Relaxed surfaces of Cd2BeZnS4 (I-4)

Miller indices refer to the conventional cell with roughly a = 5.5 Å, c = 10.6 Å. A slab's termination, or an adsorbate's site, needn't be the most stable one. Unless it was free, the lattice is the bulk crystal's, which may come from another functional.

A (110) slab (3 Be, 6 Cd, 12 S and 3 Zn atoms), relaxed in r2SCAN+rVV10 with the first 8 atoms held:
24
Lattice="6.6001 0 0 -1.9535 6.3043 0 0 0 24.5375" pbc="T T F"
S 0.302 2.518 11.106
Cd 0 0 11.226
Be 2.323 3.152 11.226
S 2.33 5.271 11.345
S 3.26 2.313 12.935
Zn 3.3 0 13.183
Cd -0.977 3.152 13.183
S -0.875 5.658 13.432
S 2.606 5.677 7.074
S -0.09 2.128 7.289
Be 6.3 0.151 7.748
Cd 2.035 3.343 7.654
S -0.994 5.454 9.013
Zn 5.635 3.109 9.197
Cd 1.391 6.298 9.196
S 3.425 2.478 9.559
S 2.631 5.648 15.006
Cd 2.353 3.138 15.192
Be -1.946 6.278 15.2
S 0.025 2.118 15.27
Zn 5.283 3.296 16.672
Cd 3.033 0.2 16.753
S -1.151 5.52 16.976
S 3.337 2.524 17.447

A (110) slab (6 Be, 12 Cd, 24 S and 6 Zn atoms), relaxed in r2SCAN+rVV10:
48
Lattice="7.8316 0 0 0 10.6258 0 0 0 26.1274" pbc="T T F"
S 4.555 1.856 7.357
S 0.198 6.949 7.456
Be 0.256 5.19 8.071
Cd 5.728 10.56 8.141
S 3.887 8.891 8.938
Zn 1.695 7.975 9.043
Cd 2.667 2.483 9.074
Zn 5.683 2.94 9.093
S 0.14 3.58 9.061
Cd 6.109 7.58 9.181
S 7.809 9.671 9.246
S 4.084 4.574 9.25
S 5.995 1.319 10.933
Be 7.766 0.114 11.013
S 2.107 6.633 10.961
S 1.799 1.2 11.109
Be 3.894 5.398 11.084
Cd 3.923 10.355 11.062
Cd 0.093 5.141 11.219
S 5.728 6.45 11.366
S 7.701 9.34 12.685
S 3.737 4.052 12.754
Zn 1.938 2.607 12.979
Cd 5.843 2.691 13.052
Zn 5.894 7.92 13.148
Cd 1.988 8.004 13.076
S 0.13 4.027 13.443
S 4.095 9.365 13.374
S 2.103 1.138 14.761
Cd 7.738 10.454 14.908
Be 3.937 0.085 15.043
S 6.033 6.513 15.019
Cd 3.909 5.042 15.065
Be 0.066 5.427 15.114
S 5.724 1.32 15.166
S 1.836 6.632 15.195
Cd 1.723 2.267 16.946
S 0.023 4.358 16.881
S 3.748 9.887 16.877
Zn 2.149 8.253 17.035
Zn 6.136 2.662 17.084
Cd 5.165 7.796 17.054
S 7.691 8.893 17.067
S 3.945 3.578 17.19
Cd 2.104 5.247 17.986
Be 7.576 10.503 18.056
S 7.633 1.637 18.672
S 3.277 7.169 18.77

A (102) slab (6 Be, 12 Cd, 24 S and 6 Zn atoms), relaxed in r2SCAN+rVV10 with the first 16 atoms held:
48
Lattice="5.5378 0 0 0 15.3485 0 0 0 24.3249" pbc="T T F"
S 4.062 13.406 11.024
S 4.414 1.878 11.252
Be 0 3.678 11.26
Cd 0 7.515 11.26
Cd 0 11.352 11.26
Zn 0 15.19 11.26
S 4.244 5.356 11.384
S 3.893 9.421 11.378
S 1.293 3.733 12.941
Cd 2.769 1.68 13.176
Zn 2.769 5.517 13.176
S 1.645 7.555 13.169
Be 2.769 9.354 13.176
Cd 2.769 13.191 13.176
S 1.475 11.032 13.301
S 1.124 15.098 13.295
S 4.136 2.08 7.083
S 4.329 5.901 7.272
S 4.141 9.264 7.425
S 3.764 13.386 7.427
Zn 5.194 3.91 7.828
Cd 5.197 11.44 7.823
Cd 5.213 15.34 7.81
Be 5.201 7.616 7.894
S 1.288 7.723 9.12
Cd 2.833 1.859 9.237
Cd 2.804 5.699 9.271
Zn 2.788 9.512 9.28
S 1.643 11.543 9.324
Be 2.791 13.345 9.271
S 1.182 3.759 9.499
S 1.516 15.05 9.465
S 4.112 9.403 14.854
S 4.425 13.226 15.106
S 4.245 1.379 15.198
Cd 0.053 3.508 15.179
S 3.918 5.405 15.184
Cd 0.027 7.338 15.162
Zn 0.056 11.192 15.186
Be 0.007 15.042 15.154
Zn 2.434 1.602 16.55
Be 2.426 5.338 16.572
Cd 2.439 13.107 16.613
Cd 2.428 9.116 16.659
S 1.126 15.165 16.912
S 1.599 3.596 17.158
S 1.427 6.959 17.238
S 1.13 11.119 17.231

A (103) slab (8 Be, 16 Cd, 32 S and 8 Zn atoms), relaxed in r2SCAN+rVV10 with the first 22 atoms held:
64
Lattice="10.2418 0 0 2.9943 10.6631 0 0 0 26.3153" pbc="T T F"
S 1.362 0.785 11.309
S 2.859 6.117 11.309
Be 4.253 4.558 11.666
Be 5.75 9.889 11.666
S 4.667 0.033 12.114
S 6.164 5.365 12.114
Cd 7.877 3.54 12.412
Cd 9.374 8.872 12.412
S 10.1 4.624 12.898
S 11.597 9.956 12.898
Cd 1.259 2.522 13.158
Cd 2.756 7.854 13.158
S 3.641 3.386 13.326
S 5.138 8.718 13.326
Zn 4.883 1.505 13.904
Zn 6.38 6.836 13.904
S 7.112 2.047 14.292
S 8.609 7.378 14.292
Be 8.506 0.487 14.65
Be 10.004 5.819 14.65
S 10.417 1.294 15.098
S 11.914 6.626 15.098
S 4.024 6.218 7.067
S 2.451 0.853 7.285
Cd 3.52 10.352 7.945
Zn 5.2 4.76 8.2
S 7.461 4.898 8.214
S 8.946 10.304 8.177
Zn 6.742 9.996 8.39
S 10.653 4.193 9.008
Be 8.726 3.666 9.149
Be 10.059 8.954 9.11
Cd 3.491 7.195 9.166
S 12.1 9.281 9.264
Cd 2.073 2.397 9.362
S 4.351 3.377 9.895
S 5.715 8.67 9.914
Cd 5.742 1.291 10.126
Cd 7.17 6.579 10.055
S 8.144 2.092 10.339
S 9.571 7.44 10.351
Zn 10.902 5.505 10.86
Zn 9.404 0.254 10.988
Cd 4.862 10.157 15.386
Cd 3.276 4.705 15.501
S 5.568 5.867 15.848
S 4.115 0.551 15.872
Cd 7.084 3.862 16.179
Cd 8.521 9.122 16.192
S 10.93 9.932 16.284
S 9.489 4.637 16.436
Zn 12.277 7.922 16.888
Zn 10.73 2.567 17.052
Be 4.161 2.113 17.205
Be 5.815 7.352 17.218
S 4.239 8.653 17.298
S 2.604 3.335 17.466
Cd 7.625 1.178 17.906
S 5.83 2.761 18.121
Cd 9.529 6.579 18.058
S 7.465 7.953 18.18
S 9.823 1.557 18.999
S 11.629 7.522 19.046
Cd 12.783 9.782 18.971

A (001) slab (3 Be, 6 Cd, 12 S and 3 Zn atoms), relaxed in r2SCAN+rVV10 with the first 10 atoms held:
24
Lattice="5.5378 0 0 0 5.5378 0 0 0 30.3188" pbc="T T F"
Zn 2.769 0 12.503
Cd 0 2.769 12.503
S 4.244 1.124 13.908
S 1.293 4.414 13.908
Be 0 0 15.159
Cd 2.769 2.769 15.159
S 1.124 1.293 16.411
S 4.414 4.244 16.411
Cd 2.769 0 17.816
Zn 0 2.769 17.816
Zn 0 2.769 8.296
S 3.875 1.468 8.506
S 1.662 4.07 8.506
Cd 0 0 9.823
Be 2.769 2.769 9.815
S 1.632 1.489 11.095
S 3.906 4.049 11.095
S 4.066 1.653 19.219
S 1.472 3.884 19.219
Cd 0 0 20.483
Be 2.769 2.769 20.51
S 1.8 1.339 21.788
S 3.738 4.199 21.788
Cd 0 2.769 22.144
